Relaxed structures from a DFT study of these cases:
- Ti (P63/mmc)
- pseudomorphic Ti on monolayer WSe2

They can include metastable forms and reference structures, such as a clean host or a free molecule. Learned potentials proposed many of the starting structures, and made any amorphous part.

Whole layers (Se2TiW, net moment 2.8 μB), relaxed in r2SCAN+rVV10:
4
Lattice="3.2994 0 0 1.6497 2.8574 0 0 0 25.3" pbc="T T F"
Se 1.65 0.953 1.985
W 0 0 3.649
Se 1.65 0.953 5.332
Ti 1.65 0.951 7.958

Whole layers (Se2TiW, net moment 1.5 μB), relaxed in r2SCAN+rVV10:
4
Lattice="3.2994 0 0 1.6497 2.8574 0 0 0 25.3" pbc="T T F"
Se 1.443 0.833 2.057
W 4.743 2.738 3.703
Se 1.444 0.834 5.475
Ti 4.743 2.738 7.088

Whole layers (Se2TiW, net moment 0.9 μB), relaxed in PBEsol:
4
Lattice="3.2707 0 0 1.6354 2.8325 0 0 0 25.0799" pbc="T T F"
Se 1.635 0.944 1.96
W 0 0 3.612
Se 1.635 0.944 5.406
Ti 0 0 6.971

Whole layers (Se2TiW, net moment 0.9 μB), relaxed in rev-vdW-DF2:
4
Lattice="3.3045 0 0 1.6523 2.8618 0 0 0 25.3392" pbc="T T F"
Se 1.652 0.954 1.985
W 0 0 3.643
Se 1.652 0.954 5.455
Ti 0 0 7.042

Whole layers (Se2Ti2W, net moment 1.6 μB), relaxed in r2SCAN+rVV10:
5
Lattice="3.2994 0 0 1.6497 2.8574 0 0 0 25.3" pbc="T T F"
Se 1.65 0.952 1.941
W 1.65 2.857 3.589
Se 1.65 0.952 5.366
Ti 0 0 7.17
Ti 1.65 0.954 9.167

Whole layers (Se2Ti2W, net moment 1.5 μB), relaxed in r2SCAN+rVV10:
5
Lattice="3.2994 0 0 1.6497 2.8574 0 0 0 25.3" pbc="T T F"
Se 1.65 0.953 1.973
W 0 0 3.615
Se 1.65 0.953 5.396
Ti 0 0 7.134
Ti 3.299 1.905 9.114

Whole layers (Se2Ti2W, net moment 1.6 μB), relaxed in r2SCAN+rVV10:
5
Lattice="3.2994 0 0 1.6497 2.8574 0 0 0 25.3" pbc="T T F"
Se 1.485 0.857 2.013
W 4.784 2.762 3.655
Se 1.485 0.858 5.435
Ti 4.785 2.763 7.175
Ti 3.133 1.809 9.154

Whole layers (Se2Ti2W), relaxed in r2SCAN+rVV10:
5
Lattice="3.2994 0 0 1.6497 2.8574 0 0 0 25.3" pbc="T T F"
Se 1.65 0.474 1.756
W 1.65 2.379 3.421
Se 1.65 0.474 5.107
Ti 1.65 0.477 7.824
Ti 3.299 1.43 9.844

Whole layers (Se2Ti2W, net moment 0.2 μB), relaxed in r2SCAN+rVV10:
5
Lattice="3.2994 0 0 1.6497 2.8574 0 0 0 25.3" pbc="T T F"
Se 1.65 0.476 1.762
W 1.65 2.381 3.426
Se 1.65 0.477 5.113
Ti 1.65 0.474 7.819
Ti 1.65 2.379 9.831

Whole layers (Se2Ti2W, net moment 3.6 μB), relaxed in r2SCAN+rVV10:
5
Lattice="3.2994 0 0 1.6497 2.8574 0 0 0 25.3" pbc="T T F"
Se 1.622 0.458 1.811
W 1.623 2.363 3.474
Se 1.622 0.457 5.16
Ti 1.712 0.514 7.851
Ti 4.144 1.919 9.854

Whole layers (Se2Ti2W, net moment 0.9 μB), relaxed in PBEsol:
5
Lattice="3.2707 0 0 1.6354 2.8325 0 0 0 25.0799" pbc="T T F"
Se 1.472 0.85 1.975
W 4.742 2.738 3.628
Se 1.472 0.85 5.415
Ti 4.742 2.738 7.128
Ti 3.107 1.794 9.092

Whole layers (Se2Ti2W, net moment 0.9 μB), relaxed in rev-vdW-DF2:
5
Lattice="3.3045 0 0 1.6523 2.8618 0 0 0 25.3392" pbc="T T F"
Se 1.487 0.859 2.003
W 4.792 2.767 3.663
Se 1.487 0.859 5.465
Ti 4.792 2.767 7.203
Ti 3.139 1.812 9.168

Whole layers (Se2Ti3W, net moment 3.2 μB), relaxed in r2SCAN+rVV10:
6
Lattice="3.2994 0 0 1.6497 2.8574 0 0 0 25.3" pbc="T T F"
Se 1.485 0.857 2.007
W 4.784 2.762 3.646
Se 1.484 0.857 5.441
Ti 4.784 2.762 7.128
Ti 3.135 1.809 9.23
Ti 1.484 0.857 11.255

Whole layers (Se2Ti3W, net moment 2.9 μB), relaxed in r2SCAN+rVV10:
6
Lattice="3.2994 0 0 1.6497 2.8574 0 0 0 25.3" pbc="T T F"
Se 1.622 0.937 2.075
W 4.922 2.842 3.714
Se 1.622 0.937 5.51
Ti 4.922 2.842 7.194
Ti 3.27 1.889 9.245
Ti 4.922 2.841 11.17

Whole layers (Se2Ti3W, net moment 3.2 μB), relaxed in r2SCAN+rVV10:
6
Lattice="3.2994 0 0 1.6497 2.8574 0 0 0 25.3" pbc="T T F"
Se 1.65 0.952 1.945
W 0 0 3.591
Se 1.65 0.952 5.378
Ti 0 0 7.102
Ti 1.65 0.953 9.251
Ti 3.299 1.906 11.251

Whole layers (Se2Ti3W, net moment 2.9 μB), relaxed in r2SCAN+rVV10:
6
Lattice="3.2994 0 0 1.6497 2.8574 0 0 0 25.3" pbc="T T F"
Se 1.512 0.874 2.007
W 4.812 2.778 3.651
Se 1.512 0.874 5.444
Ti 4.812 2.778 7.165
Ti 1.512 0.873 9.273
Ti 4.812 2.778 11.179

Whole layers (Se2Ti3W, net moment 5 μB), relaxed in r2SCAN+rVV10:
6
Lattice="3.2994 0 0 1.6497 2.8574 0 0 0 25.3" pbc="T T F"
Se 1.661 0.483 1.816
W 1.661 2.387 3.48
Se 1.664 0.484 5.165
Ti 1.705 0.509 7.851
Ti 4.098 1.89 9.959
Ti 1.602 0.45 12.055

Whole layers (Se2Ti3W, net moment 4.4 μB), relaxed in r2SCAN+rVV10:
6
Lattice="3.2994 0 0 1.6497 2.8574 0 0 0 25.3" pbc="T T F"
Se 1.65 0.476 1.777
W 1.65 2.381 3.441
Se 1.65 0.477 5.126
Ti 1.65 0.475 7.814
Ti 1.65 2.379 9.858
Ti 3.299 1.427 11.886

Whole layers (Se2Ti3W, net moment 4.1 μB), relaxed in r2SCAN+rVV10:
6
Lattice="3.2994 0 0 1.6497 2.8574 0 0 0 25.3" pbc="T T F"
Se 1.79 0.554 1.841
W 1.791 2.459 3.505
Se 1.79 0.554 5.191
Ti 1.782 0.554 7.879
Ti 1.784 2.46 9.867
Ti 1.786 0.557 11.82

Whole layers (Se2Ti3W, net moment 4.5 μB), relaxed in r2SCAN+rVV10:
6
Lattice="3.2994 0 0 1.6497 2.8574 0 0 0 25.3" pbc="T T F"
Se 1.65 0.472 1.784
W 1.65 2.377 3.448
Se 1.65 0.472 5.131
Ti 1.65 0.478 7.81
Ti 3.299 1.433 9.857
Ti 1.65 2.386 11.885

Whole layers (Se2Ti3W, net moment 4.2 μB), relaxed in r2SCAN+rVV10:
6
Lattice="3.2994 0 0 1.6497 2.8574 0 0 0 25.3" pbc="T T F"
Se 1.51 0.396 1.847
W 1.51 2.301 3.512
Se 1.51 0.396 5.195
Ti 1.517 0.398 7.877
Ti 3.162 1.349 9.863
Ti 1.514 0.399 11.822

Whole layers (Se2Ti3W, net moment 0.1 μB), relaxed in PBEsol:
6
Lattice="3.2707 0 0 1.6354 2.8325 0 0 0 25.0799" pbc="T T F"
Se 1.471 0.85 1.996
W 4.742 2.738 3.646
Se 1.472 0.85 5.438
Ti 4.742 2.738 7.083
Ti 3.107 1.794 9.16
Ti 4.742 2.738 11.112

Whole layers (Se2Ti3W, net moment 0.1 μB), relaxed in rev-vdW-DF2:
6
Lattice="3.3045 0 0 1.6523 2.8618 0 0 0 25.3392" pbc="T T F"
Se 1.487 0.859 2.031
W 4.792 2.766 3.689
Se 1.487 0.859 5.497
Ti 4.792 2.767 7.165
Ti 3.138 1.812 9.235
Ti 4.791 2.766 11.19
